Relaxed surfaces of NiHfTi12O28 (C2/m)

Miller indices refer to the conventional cell with roughly a = 19.0 Å, b = 6.5 Å, c = 7.1 Å, beta = 94.7°. A slab's termination, or an adsorbate's site, needn't be the most stable one. Unless it was free, the lattice is the bulk crystal's, which may come from another functional.

A (110) slab with H added as an adsorbate (HHf2Ni2O56Ti24, net moment 1 μB), relaxed in r2SCAN+U with the first 24 atoms held:
85
Lattice="7.1334 0 0 -0.7822 10.0148 0 0 0 27.9441" pbc="T T F"
O 1.635 9.935 6.222
O 0.203 7.678 6.463
O 1.077 2.458 7.022
Ti 1.947 8.255 7.024
O 4.091 9.006 7.048
Ti 5.879 8.255 7.305
O 2.763 6.675 7.513
O 7.066 -0.001 7.62
Ti 1.783 0.884 7.594
O 3.581 1.542 8.041
Ti 5.225 0.588 8.069
O -0.071 5.051 8.126
O 5.825 2.459 8.342
Ti 0.48 3.347 8.502
O 1.512 9.03 8.605
O 2.428 3.928 8.817
O 5.723 7.394 8.911
Ti 4.16 3.164 9.018
O 4.708 4.989 9.284
Hf 2.78 5.869 9.289
O 1.115 1.622 9.471
Ni 6.399 5.76 9.664
O 5.246 0 9.759
O 0.923 6.599 9.933
O 3.289 7.631 10.267
O -0.131 4.147 10.366
Ti 1.475 8.385 10.505
O 4.062 2.552 10.691
Ti 5.098 8.191 10.696
O -0.259 9.142 10.752
O 2.848 0.12 11.107
Ti 1.08 0.991 11.157
O 5.715 6.586 11.295
Ti 4.668 0.804 11.529
O 2.808 5.103 11.518
O 6.435 1.679 11.622
O 1.618 2.672 11.988
Ti -0.189 3.5 12.18
O 4.505 9.189 12.198
Ti 3.349 3.459 12.393
O 1.54 7.719 12.382
O 5.205 4.199 12.583
O 0.366 5.24 12.896
Ti 2.221 5.981 13.037
O 4.031 1.709 13.064
O 1.075 0.231 13.25
Ti 5.764 5.924 13.323
O 3.964 6.765 13.458
O 6.266 7.749 13.83
O 2.76 4.332 13.928
Ti 0.929 8.622 13.917
O -0.11 2.817 14.086
Ti 4.485 8.464 14.276
O 2.725 9.295 14.337
O 5.824 0.289 14.699
Ti 0.467 1.236 14.721
O 1.527 6.883 14.775
Ti 4.092 1.102 14.934
O 5.708 5.302 15.128
O 2.261 1.792 15.195
O 4.601 2.799 15.534
O 0.33 9.423 15.698
Ni 6.326 3.683 15.813
O 4.463 7.844 16.013
Hf 2.767 3.592 16.105
O 0.921 4.516 16.222
O -0.131 2.06 16.525
Ti 1.45 6.287 16.455
O 3.215 5.531 16.629
O 4.048 0.406 16.859
Ti 5.068 6.211 16.964
O -0.241 7.011 17.121
Ti 0.355 8.866 17.38
O 5.643 4.453 17.54
O 2.008 7.927 17.468
O 2.846 2.842 17.926
Ti 3.776 8.634 17.88
O 5.656 9.476 17.857
Ti 6.845 1.217 18.125
H 5.316 3.778 18.157
O 1.508 0.499 18.383
Ti 3.595 1.236 18.398
O 4.505 7.045 18.452
O 5.372 1.909 18.9
O 3.196 9.613 19.264

A (110) slab with H added as an adsorbate (HHf2Ni2O56Ti24, net moment 1 μB), relaxed in r2SCAN+U with the first 24 atoms held:
85
Lattice="7.1334 0 0 -0.7822 10.0148 0 0 0 27.9441" pbc="T T F"
O 1.635 9.935 6.222
O 0.203 7.678 6.463
O 1.077 2.458 7.022
Ti 1.947 8.255 7.024
O 4.091 9.006 7.048
Ti 5.879 8.255 7.305
O 2.763 6.675 7.513
O 7.066 -0.001 7.62
Ti 1.783 0.884 7.594
O 3.581 1.542 8.041
Ti 5.225 0.588 8.069
O -0.071 5.051 8.126
O 5.825 2.459 8.342
Ti 0.48 3.347 8.502
O 1.512 9.03 8.605
O 2.428 3.928 8.817
O 5.723 7.394 8.911
Ti 4.16 3.164 9.018
O 4.708 4.989 9.284
Hf 2.78 5.869 9.289
O 1.115 1.622 9.471
Ni 6.399 5.76 9.664
O 5.246 0 9.759
O 0.923 6.599 9.933
O 3.297 7.626 10.276
O -0.069 3.98 10.418
Ti 1.463 8.322 10.462
Ti 5.109 8.161 10.635
O 4.069 2.542 10.718
O -0.253 9.125 10.767
O 2.854 0.1 11.124
Ti 1.102 0.944 11.132
O 5.71 6.574 11.327
Ti 4.674 0.744 11.514
O 2.808 5.055 11.539
O 6.455 1.609 11.688
O 1.641 2.608 12.065
Ti -0.163 3.437 12.099
O 4.508 9.149 12.198
Ti 3.348 3.384 12.395
O 1.549 7.692 12.4
O 5.212 4.156 12.599
O 0.378 5.214 12.894
Ti 2.221 5.92 13.033
O 4.03 1.658 13.085
Ti 5.761 5.852 13.206
O 1.102 0.223 13.303
O 3.971 6.73 13.468
O 6.294 7.721 13.835
Ti 0.889 8.58 13.875
O 2.765 4.311 13.979
O -0.082 2.845 14.235
Ti 4.539 8.386 14.25
O 2.742 9.25 14.371
O 5.852 0.258 14.702
Ti 0.52 1.227 14.781
O 1.513 6.85 14.792
Ti 4.096 0.94 14.877
O 5.706 5.27 15.1
O 2.326 1.813 15.239
O 4.729 2.78 15.444
O 0.333 9.426 15.739
Ni 6.278 3.636 15.786
O 4.497 7.799 15.997
Hf 3.019 3.577 16.085
O 0.842 4.396 16.402
Ti 1.509 6.387 16.476
O 6.964 2.025 16.588
O 3.147 5.52 16.658
O 4.093 0.408 16.868
Ti 5.135 6.13 16.939
O -0.207 6.955 17.18
H 0.679 4.146 17.328
O 5.543 4.341 17.303
O 2.025 7.937 17.411
Ti 0.347 8.875 17.411
O 2.843 2.785 17.885
Ti 3.836 8.576 17.877
O 5.661 9.419 17.894
Ti 6.802 1.179 18.186
O 1.492 0.465 18.425
Ti 3.601 1.187 18.413
O 4.509 6.977 18.435
O 5.359 1.77 19.024
O 3.165 9.521 19.239

A (110) slab with H added as an adsorbate (HHf2Ni2O56Ti24, net moment 1 μB), relaxed in r2SCAN+U with the first 24 atoms held:
85
Lattice="7.1334 0 0 -0.7822 10.0148 0 0 0 27.9441" pbc="T T F"
O 1.635 9.935 6.222
O 0.203 7.678 6.463
O 1.077 2.458 7.022
Ti 1.947 8.255 7.024
O 4.091 9.006 7.048
Ti 5.879 8.255 7.305
O 2.763 6.675 7.513
O 7.066 -0.001 7.62
Ti 1.783 0.884 7.594
O 3.581 1.542 8.041
Ti 5.225 0.588 8.069
O -0.071 5.051 8.126
O 5.825 2.459 8.342
Ti 0.48 3.347 8.502
O 1.512 9.03 8.605
O 2.428 3.928 8.817
O 5.723 7.394 8.911
Ti 4.16 3.164 9.018
O 4.708 4.989 9.284
Hf 2.78 5.869 9.289
O 1.115 1.622 9.471
Ni 6.399 5.76 9.664
O 5.246 0 9.759
O 0.923 6.599 9.933
O 3.284 7.631 10.265
O -0.138 4.142 10.369
Ti 1.475 8.39 10.505
O 4.056 2.56 10.696
Ti 5.092 8.203 10.694
O -0.262 9.148 10.764
O 2.839 0.124 11.105
Ti 1.078 0.997 11.162
O 5.709 6.588 11.276
Ti 4.667 0.816 11.53
O 2.818 5.087 11.528
O 6.433 1.685 11.645
O 1.607 2.678 12.011
Ti -0.182 3.518 12.173
O 4.495 9.196 12.187
Ti 3.349 3.448 12.433
O 1.545 7.722 12.381
O 5.205 4.189 12.598
O 0.374 5.243 12.863
Ti 2.234 5.983 13.025
O 4 1.688 13.064
O 1.089 0.264 13.279
Ti 5.763 5.941 13.289
O 3.962 6.775 13.436
O 6.278 7.781 13.774
Ti 0.9 8.643 13.89
O 2.748 4.335 13.966
O -0.098 2.867 14.169
Ti 4.511 8.462 14.276
O 2.725 9.271 14.347
O 5.83 0.294 14.68
Ti 0.482 1.252 14.797
O 1.51 6.864 14.766
Ti 4.071 1.025 14.937
O 5.749 5.395 15.062
O 2.267 1.815 15.245
O 4.626 2.737 15.467
Ni 6.297 3.673 15.74
O 0.337 9.414 15.704
O 4.528 7.858 15.987
Hf 2.963 3.563 16.162
O 0.953 4.473 16.495
Ti 1.591 6.4 16.457
O -0.12 1.976 16.579
O 3.257 5.542 16.568
O 4.108 0.402 16.868
Ti 5.192 6.132 16.911
O -0.145 6.976 17.16
O 5.638 4.384 17.299
H 0.57 4.304 17.374
O 2.08 7.949 17.405
Ti 0.387 8.867 17.392
Ti 3.892 8.582 17.877
O 5.713 9.428 17.889
O 2.876 2.786 17.954
Ti 6.887 1.185 18.186
O 1.552 0.442 18.426
Ti 3.675 1.183 18.441
O 4.559 6.983 18.414
O 5.417 1.772 19.009
O 3.227 9.523 19.253

A (110) slab with H added as an adsorbate (HHf2Ni2O56Ti24, net moment 1 μB), relaxed in r2SCAN+U with the first 24 atoms held:
85
Lattice="7.1334 0 0 -0.7822 10.0148 0 0 0 27.9441" pbc="T T F"
O 1.635 9.935 6.222
O 0.203 7.678 6.463
O 1.077 2.458 7.022
Ti 1.947 8.255 7.024
O 4.091 9.006 7.048
Ti 5.879 8.255 7.305
O 2.763 6.675 7.513
O 7.066 -0.001 7.62
Ti 1.783 0.884 7.594
O 3.581 1.542 8.041
Ti 5.225 0.588 8.069
O -0.071 5.051 8.126
O 5.825 2.459 8.342
Ti 0.48 3.347 8.502
O 1.512 9.03 8.605
O 2.428 3.928 8.817
O 5.723 7.394 8.911
Ti 4.16 3.164 9.018
O 4.708 4.989 9.284
Hf 2.78 5.869 9.289
O 1.115 1.622 9.471
Ni 6.399 5.76 9.664
O 5.246 0 9.759
O 0.923 6.599 9.933
O 3.299 7.629 10.273
O -0.069 3.98 10.423
Ti 1.455 8.322 10.473
Ti 5.097 8.187 10.622
O 4.069 2.536 10.711
O -0.254 9.127 10.758
O 2.855 0.101 11.133
Ti 1.106 0.953 11.138
O 5.714 6.584 11.324
Ti 4.671 0.751 11.52
O 2.797 5.065 11.538
O 6.453 1.61 11.686
O 1.638 2.605 12.071
Ti -0.169 3.439 12.108
O 4.51 9.154 12.192
Ti 3.35 3.416 12.384
O 1.541 7.684 12.402
O 5.209 4.175 12.582
O 0.373 5.21 12.909
O 4.053 1.68 13.093
Ti 2.213 5.92 13.059
Ti 5.763 5.899 13.148
O 1.077 0.195 13.297
O 3.967 6.725 13.47
O 6.279 7.711 13.852
Ti 0.906 8.568 13.899
O 2.779 4.298 13.961
O -0.141 2.807 14.237
Ti 4.502 8.388 14.276
O 2.737 9.273 14.359
O 5.839 0.247 14.729
Ti 0.467 1.18 14.765
O 1.532 6.851 14.804
Ti 4.094 1.013 14.873
O 5.69 5.245 15.111
O 2.297 1.75 15.219
O 4.662 2.785 15.565
O 0.334 9.396 15.742
Ni 6.315 3.622 15.82
O 4.453 7.791 16.006
Hf 2.793 3.531 16.106
O 0.871 4.416 16.199
Ti 1.429 6.233 16.456
O -0.147 2.003 16.591
O 3.17 5.469 16.669
Ti 5.146 6.001 16.794
O 4.04 0.342 16.888
O -0.267 6.938 17.124
O 5.654 4.37 17.364
Ti 0.326 8.809 17.402
O 1.987 7.841 17.482
Ti 3.744 8.619 17.808
O 2.826 2.748 17.934
O 5.633 9.392 17.874
Ti 6.812 1.148 18.182
Ti 3.581 1.178 18.434
O 1.476 0.408 18.45
O 4.503 6.92 18.515
O 5.341 1.716 19.02
H 3.948 6.404 19.111
O 3.164 9.463 19.236

A (110) slab with H added as an adsorbate (HHf2Ni2O56Ti24, net moment 1 μB), relaxed in r2SCAN+U with the first 24 atoms held:
85
Lattice="7.1334 0 0 -0.7822 10.0148 0 0 0 27.9441" pbc="T T F"
O 1.635 9.935 6.222
O 0.203 7.678 6.463
O 1.077 2.458 7.022
Ti 1.947 8.255 7.024
O 4.091 9.006 7.048
Ti 5.879 8.255 7.305
O 2.763 6.675 7.513
O 7.066 -0.001 7.62
Ti 1.783 0.884 7.594
O 3.581 1.542 8.041
Ti 5.225 0.588 8.069
O -0.071 5.051 8.126
O 5.825 2.459 8.342
Ti 0.48 3.347 8.502
O 1.512 9.03 8.605
O 2.428 3.928 8.817
O 5.723 7.394 8.911
Ti 4.16 3.164 9.018
O 4.708 4.989 9.284
Hf 2.78 5.869 9.289
O 1.115 1.622 9.471
Ni 6.399 5.76 9.664
O 5.246 0 9.759
O 0.923 6.599 9.933
O 3.286 7.635 10.262
O -0.135 4.143 10.373
Ti 1.47 8.387 10.51
O 4.055 2.554 10.69
Ti 5.084 8.217 10.688
O -0.264 9.151 10.756
O 2.839 0.126 11.11
Ti 1.076 0.997 11.166
O 5.712 6.594 11.276
Ti 4.66 0.815 11.532
O 2.805 5.095 11.517
O 6.43 1.687 11.643
O 1.602 2.675 12.018
Ti -0.191 3.511 12.184
O 4.495 9.201 12.184
Ti 3.344 3.464 12.412
O 1.536 7.72 12.373
O 5.204 4.204 12.579
O 0.365 5.241 12.878
Ti 2.225 5.981 13.04
O 4.018 1.708 13.067
Ti 5.758 5.969 13.236
O 1.074 0.244 13.276
O 3.956 6.782 13.421
O 6.264 7.773 13.785
O 2.773 4.336 13.94
Ti 0.917 8.623 13.908
O -0.133 2.839 14.184
Ti 4.48 8.458 14.298
O 2.72 9.288 14.338
O 5.817 0.285 14.695
Ti 0.469 1.212 14.792
O 1.523 6.871 14.759
Ti 4.084 1.083 14.923
O 5.697 5.394 15.054
O 2.261 1.78 15.225
O 4.597 2.76 15.527
O 0.327 9.392 15.704
Ni 6.339 3.644 15.78
O 4.474 7.848 16.005
Hf 2.806 3.556 16.171
O 0.963 4.484 16.23
Ti 1.483 6.25 16.432
O -0.108 1.918 16.591
O 3.252 5.509 16.616
Ti 5.186 6.013 16.771
O 4.07 0.367 16.89
O -0.214 6.953 17.12
O 5.672 4.382 17.328
Ti 0.355 8.814 17.386
O 2.026 7.885 17.453
Ti 3.773 8.634 17.814
O 5.675 9.403 17.891
O 2.84 2.765 17.979
Ti 6.876 1.149 18.198
O 1.525 0.396 18.448
Ti 3.645 1.201 18.456
O 4.54 6.957 18.485
O 5.373 1.741 19.019
O 3.21 9.483 19.25
H 4.496 6.594 19.371

A (110) slab with H added as an adsorbate (HHf2Ni2O56Ti24, net moment 3 μB), relaxed in r2SCAN+U with the first 24 atoms held:
85
Lattice="7.1334 0 0 -0.7822 10.0148 0 0 0 27.9441" pbc="T T F"
O 1.635 9.935 6.222
O 0.203 7.678 6.463
O 1.077 2.458 7.022
Ti 1.947 8.255 7.024
O 4.091 9.006 7.048
Ti 5.879 8.255 7.305
O 2.763 6.675 7.513
O 7.066 -0.001 7.62
Ti 1.783 0.884 7.594
O 3.581 1.542 8.041
Ti 5.225 0.588 8.069
O -0.071 5.051 8.126
O 5.825 2.459 8.342
Ti 0.48 3.347 8.502
O 1.512 9.03 8.605
O 2.428 3.928 8.817
O 5.723 7.394 8.911
Ti 4.16 3.164 9.018
O 4.708 4.989 9.284
Hf 2.78 5.869 9.289
O 1.115 1.622 9.471
Ni 6.399 5.76 9.664
O 5.246 0 9.759
O 0.923 6.599 9.933
O 3.285 7.631 10.268
O -0.133 4.145 10.37
Ti 1.474 8.385 10.508
O 4.055 2.555 10.693
Ti 5.096 8.198 10.692
O -0.261 9.144 10.752
O 2.844 0.122 11.112
Ti 1.077 0.993 11.158
O 5.711 6.591 11.287
Ti 4.666 0.812 11.527
O 2.796 5.101 11.525
O 6.43 1.682 11.618
O 1.612 2.674 11.995
Ti -0.195 3.503 12.186
O 4.497 9.195 12.195
Ti 3.338 3.463 12.399
O 1.528 7.716 12.384
O 5.196 4.204 12.583
O 0.355 5.238 12.903
Ti 2.204 5.982 13.044
O 4.033 1.716 13.075
O 1.062 0.231 13.254
Ti 5.74 5.937 13.307
O 3.944 6.779 13.44
O 6.251 7.769 13.809
O 2.762 4.331 13.944
Ti 0.892 8.623 13.912
O -0.13 2.806 14.096
Ti 4.471 8.468 14.267
O 2.712 9.303 14.334
O 5.809 0.286 14.695
Ti 0.441 1.225 14.747
O 1.508 6.878 14.778
Ti 4.055 1.07 14.924
O 5.67 5.377 15.101
O 2.258 1.787 15.181
O 4.599 2.793 15.577
O 0.326 9.409 15.698
Ni 6.27 3.697 15.788
O 4.438 7.859 16.005
Hf 2.734 3.581 16.117
O 0.89 4.499 16.239
Ti 1.435 6.285 16.457
O -0.104 1.964 16.554
O 3.194 5.521 16.62
O 4.037 0.4 16.857
Ti 5.047 6.225 16.948
O -0.256 7.002 17.115
Ti 0.347 8.858 17.388
O 5.615 4.472 17.532
O 1.994 7.907 17.475
O 2.816 2.826 17.931
Ti 3.763 8.634 17.876
O 5.652 9.456 17.876
Ti 6.86 1.193 18.16
H 5.258 3.831 18.167
O 1.508 0.459 18.415
Ti 3.614 1.238 18.408
O 4.485 7.043 18.444
O 5.356 1.903 18.902
O 3.187 9.604 19.263

A (110) slab with H added as an adsorbate (HHf2Ni2O56Ti24, net moment 3 μB), relaxed in r2SCAN+U with the first 24 atoms held:
85
Lattice="7.1334 0 0 -0.7822 10.0148 0 0 0 27.9441" pbc="T T F"
O 1.635 9.935 6.222
O 0.203 7.678 6.463
O 1.077 2.458 7.022
Ti 1.947 8.255 7.024
O 4.091 9.006 7.048
Ti 5.879 8.255 7.305
O 2.763 6.675 7.513
O 7.066 -0.001 7.62
Ti 1.783 0.884 7.594
O 3.581 1.542 8.041
Ti 5.225 0.588 8.069
O -0.071 5.051 8.126
O 5.825 2.459 8.342
Ti 0.48 3.347 8.502
O 1.512 9.03 8.605
O 2.428 3.928 8.817
O 5.723 7.394 8.911
Ti 4.16 3.164 9.018
O 4.708 4.989 9.284
Hf 2.78 5.869 9.289
O 1.115 1.622 9.471
Ni 6.399 5.76 9.664
O 5.246 0 9.759
O 0.923 6.599 9.933
O 3.284 7.63 10.269
O -0.134 4.144 10.377
Ti 1.477 8.387 10.503
O 4.056 2.555 10.693
Ti 5.101 8.186 10.704
O -0.26 9.145 10.758
O 2.841 0.12 11.112
Ti 1.079 0.994 11.159
O 5.714 6.584 11.283
Ti 4.679 0.801 11.52
O 2.802 5.091 11.524
O 6.432 1.682 11.638
O 1.608 2.67 12.012
Ti -0.19 3.518 12.185
O 4.499 9.197 12.192
Ti 3.35 3.453 12.399
O 1.529 7.703 12.38
O 5.202 4.19 12.596
O 0.363 5.226 12.915
Ti 2.219 5.965 13.044
O 4.02 1.701 13.067
O 1.069 0.229 13.268
Ti 5.739 5.928 13.353
O 3.942 6.781 13.443
O 6.256 7.775 13.805
O 2.774 4.326 13.946
Ti 0.901 8.596 13.895
O -0.133 2.808 14.166
Ti 4.472 8.45 14.303
O 2.713 9.287 14.327
O 5.813 0.285 14.709
Ti 0.457 1.202 14.746
O 1.515 6.87 14.784
Ti 4.061 1.061 14.9
O 5.661 5.419 15.104
O 2.249 1.785 15.207
O 4.612 2.76 15.543
O 0.332 9.373 15.714
Ni 6.31 3.672 15.846
O 4.455 7.873 16.029
Hf 2.803 3.565 16.126
O 0.928 4.472 16.235
Ti 1.469 6.251 16.451
O -0.077 1.885 16.625
O 3.21 5.515 16.626
O 3.986 0.356 16.839
Ti 5.093 6.075 16.963
O -0.226 6.958 17.136
Ti 0.342 8.764 17.365
O 5.599 4.392 17.463
O 2.013 7.884 17.506
O 2.86 2.81 17.947
Ti 3.816 8.557 17.869
O 5.687 9.44 17.904
Ti 6.907 1.145 18.189
O 1.546 0.427 18.45
Ti 3.435 1.11 18.357
O 4.522 7.011 18.457
H 5.302 2.964 18.553
O 5.349 2.033 18.897
O 3.311 9.636 19.264

A (110) slab with H added as an adsorbate (HHf2Ni2O56Ti24, net moment 1 μB), relaxed in r2SCAN+U with the first 24 atoms held:
85
Lattice="7.1334 0 0 -0.7822 10.0148 0 0 0 27.9441" pbc="T T F"
O 1.635 9.935 6.222
O 0.203 7.678 6.463
O 1.077 2.458 7.022
Ti 1.947 8.255 7.024
O 4.091 9.006 7.048
Ti 5.879 8.255 7.305
O 2.763 6.675 7.513
O 7.066 -0.001 7.62
Ti 1.783 0.884 7.594
O 3.581 1.542 8.041
Ti 5.225 0.588 8.069
O -0.071 5.051 8.126
O 5.825 2.459 8.342
Ti 0.48 3.347 8.502
O 1.512 9.03 8.605
O 2.428 3.928 8.817
O 5.723 7.394 8.911
Ti 4.16 3.164 9.018
O 4.708 4.989 9.284
Hf 2.78 5.869 9.289
O 1.115 1.622 9.471
Ni 6.399 5.76 9.664
O 5.246 0 9.759
O 0.923 6.599 9.933
O 3.299 7.629 10.273
O -0.069 3.984 10.42
Ti 1.461 8.319 10.464
Ti 5.111 8.162 10.636
O 4.071 2.538 10.711
O -0.252 9.125 10.758
O 2.856 0.101 11.132
Ti 1.102 0.948 11.135
O 5.715 6.578 11.336
Ti 4.669 0.739 11.512
O 2.798 5.066 11.534
O 6.454 1.612 11.687
O 1.637 2.606 12.067
Ti -0.17 3.439 12.1
O 4.513 9.151 12.199
Ti 3.353 3.404 12.376
O 1.544 7.677 12.396
O 5.21 4.171 12.588
O 0.375 5.207 12.917
O 4.049 1.679 13.087
Ti 2.214 5.912 13.052
Ti 5.765 5.868 13.215
O 1.078 0.193 13.282
O 3.967 6.724 13.483
O 6.279 7.716 13.854
Ti 0.91 8.557 13.883
O 2.779 4.297 13.955
O -0.141 2.824 14.238
Ti 4.505 8.388 14.263
O 2.739 9.274 14.338
O 5.841 0.256 14.727
Ti 0.47 1.191 14.727
O 1.529 6.857 14.805
Ti 4.092 1.005 14.869
O 5.688 5.261 15.13
O 2.283 1.761 15.206
O 4.664 2.794 15.558
O 0.334 9.389 15.728
Ni 6.302 3.654 15.821
O 4.454 7.812 16.018
Hf 2.803 3.544 16.082
O 0.864 4.428 16.207
Ti 1.425 6.228 16.455
O -0.123 1.992 16.596
O 3.157 5.485 16.65
O 3.983 0.335 16.833
Ti 5.062 6.065 16.933
O -0.258 6.954 17.119
O 5.634 4.357 17.385
Ti 0.319 8.757 17.358
O 1.988 7.866 17.501
O 2.863 2.794 17.92
Ti 3.79 8.538 17.853
O 5.654 9.457 17.864
Ti 6.878 1.156 18.143
Ti 3.413 1.098 18.335
O 1.507 0.444 18.424
O 4.511 6.982 18.437
H 5.295 2.947 18.528
O 5.347 2.023 18.888
O 3.288 9.613 19.246

A (110) slab with H added as an adsorbate (HHf2Ni2O56Ti24, net moment 1 μB), relaxed in r2SCAN+U with the first 24 atoms held:
85
Lattice="7.1334 0 0 -0.7822 10.0148 0 0 0 27.9441" pbc="T T F"
O 1.635 9.935 6.222
O 0.203 7.678 6.463
O 1.077 2.458 7.022
Ti 1.947 8.255 7.024
O 4.091 9.006 7.048
Ti 5.879 8.255 7.305
O 2.763 6.675 7.513
O 7.066 -0.001 7.62
Ti 1.783 0.884 7.594
O 3.581 1.542 8.041
Ti 5.225 0.588 8.069
O -0.071 5.051 8.126
O 5.825 2.459 8.342
Ti 0.48 3.347 8.502
O 1.512 9.03 8.605
O 2.428 3.928 8.817
O 5.723 7.394 8.911
Ti 4.16 3.164 9.018
O 4.708 4.989 9.284
Hf 2.78 5.869 9.289
O 1.115 1.622 9.471
Ni 6.399 5.76 9.664
O 5.246 0 9.759
O 0.923 6.599 9.933
O 3.286 7.63 10.269
O -0.131 4.146 10.368
Ti 1.476 8.384 10.506
O 4.056 2.556 10.693
Ti 5.101 8.189 10.699
O -0.261 9.142 10.752
O 2.845 0.121 11.11
Ti 1.076 0.991 11.155
O 5.712 6.587 11.297
Ti 4.668 0.805 11.525
O 2.796 5.106 11.524
O 6.429 1.681 11.611
O 1.615 2.675 11.985
Ti -0.201 3.502 12.183
O 4.5 9.192 12.2
Ti 3.333 3.461 12.39
O 1.528 7.72 12.387
O 5.195 4.204 12.584
O 0.353 5.238 12.91
Ti 2.205 5.981 13.045
O 4.03 1.714 13.068
O 1.058 0.233 13.249
Ti 5.744 5.919 13.34
O 3.949 6.768 13.458
O 6.251 7.754 13.834
O 2.752 4.334 13.936
Ti 0.901 8.625 13.914
O -0.123 2.797 14.068
Ti 4.467 8.467 14.278
O 2.711 9.311 14.337
O 5.809 0.292 14.707
Ti 0.445 1.237 14.726
O 1.508 6.889 14.781
Ti 4.07 1.098 14.922
O 5.672 5.314 15.138
O 2.255 1.799 15.187
O 4.601 2.819 15.554
O 0.317 9.428 15.701
Ni 6.295 3.685 15.828
O 4.428 7.85 16.01
Hf 2.745 3.6 16.098
O 0.867 4.504 16.211
O -0.151 2.054 16.534
Ti 1.408 6.294 16.456
O 3.162 5.534 16.638
O 4.014 0.41 16.857
Ti 5.036 6.217 16.974
O -0.277 7.015 17.119
Ti 0.325 8.877 17.385
O 1.971 7.924 17.47
O 5.596 4.483 17.582
O 2.821 2.847 17.92
Ti 3.74 8.641 17.875
O 5.625 9.483 17.855
Ti 6.815 1.223 18.138
H 5.221 3.851 18.215
O 1.477 0.498 18.396
Ti 3.565 1.24 18.397
O 4.469 7.056 18.456
O 5.338 1.902 18.911
O 3.159 9.611 19.26

A (110) slab with H added as an adsorbate (HHf2Ni2O56Ti24, net moment 1 μB), relaxed in r2SCAN+U with the first 24 atoms held:
85
Lattice="7.1334 0 0 -0.7822 10.0148 0 0 0 27.9441" pbc="T T F"
O 1.635 9.935 6.222
O 0.203 7.678 6.463
O 1.077 2.458 7.022
Ti 1.947 8.255 7.024
O 4.091 9.006 7.048
Ti 5.879 8.255 7.305
O 2.763 6.675 7.513
O 7.066 -0.001 7.62
Ti 1.783 0.884 7.594
O 3.581 1.542 8.041
Ti 5.225 0.588 8.069
O -0.071 5.051 8.126
O 5.825 2.459 8.342
Ti 0.48 3.347 8.502
O 1.512 9.03 8.605
O 2.428 3.928 8.817
O 5.723 7.394 8.911
Ti 4.16 3.164 9.018
O 4.708 4.989 9.284
Hf 2.78 5.869 9.289
O 1.115 1.622 9.471
Ni 6.399 5.76 9.664
O 5.246 0 9.759
O 0.923 6.599 9.933
O 3.284 7.631 10.266
O -0.134 4.143 10.375
Ti 1.475 8.388 10.504
O 4.056 2.553 10.691
Ti 5.096 8.192 10.7
O -0.261 9.147 10.758
O 2.839 0.121 11.112
Ti 1.077 0.995 11.162
O 5.713 6.585 11.279
Ti 4.673 0.805 11.525
O 2.803 5.088 11.521
O 6.432 1.683 11.649
O 1.603 2.669 12.024
Ti -0.191 3.523 12.178
O 4.5 9.197 12.191
Ti 3.35 3.457 12.404
O 1.532 7.704 12.376
O 5.204 4.191 12.587
O 0.366 5.228 12.9
Ti 2.224 5.968 13.044
O 4.019 1.699 13.065
O 1.071 0.232 13.272
Ti 5.748 5.937 13.33
O 3.948 6.781 13.433
O 6.262 7.775 13.795
O 2.78 4.329 13.943
Ti 0.913 8.599 13.897
O -0.142 2.835 14.204
Ti 4.478 8.453 14.291
O 2.721 9.283 14.318
O 5.821 0.282 14.706
Ti 0.463 1.206 14.751
O 1.515 6.863 14.774
Ti 4.073 1.067 14.908
O 5.671 5.409 15.082
O 2.259 1.781 15.208
O 4.619 2.752 15.54
O 0.34 9.375 15.707
Ni 6.314 3.657 15.805
O 4.465 7.856 16.015
Hf 2.81 3.554 16.143
O 0.932 4.457 16.236
Ti 1.461 6.227 16.44
O -0.07 1.875 16.619
O 3.214 5.507 16.614
O 3.989 0.335 16.833
Ti 5.1 6.061 16.917
O -0.222 6.954 17.114
O 5.634 4.357 17.371
Ti 0.354 8.75 17.356
O 2.021 7.865 17.5
Ti 3.826 8.53 17.86
O 5.695 9.424 17.891
O 2.865 2.79 17.955
Ti 6.917 1.128 18.179
O 1.554 0.407 18.446
Ti 3.444 1.085 18.355
O 4.539 6.978 18.429
H 5.311 2.935 18.515
O 5.359 2.017 18.883
O 3.324 9.612 19.257
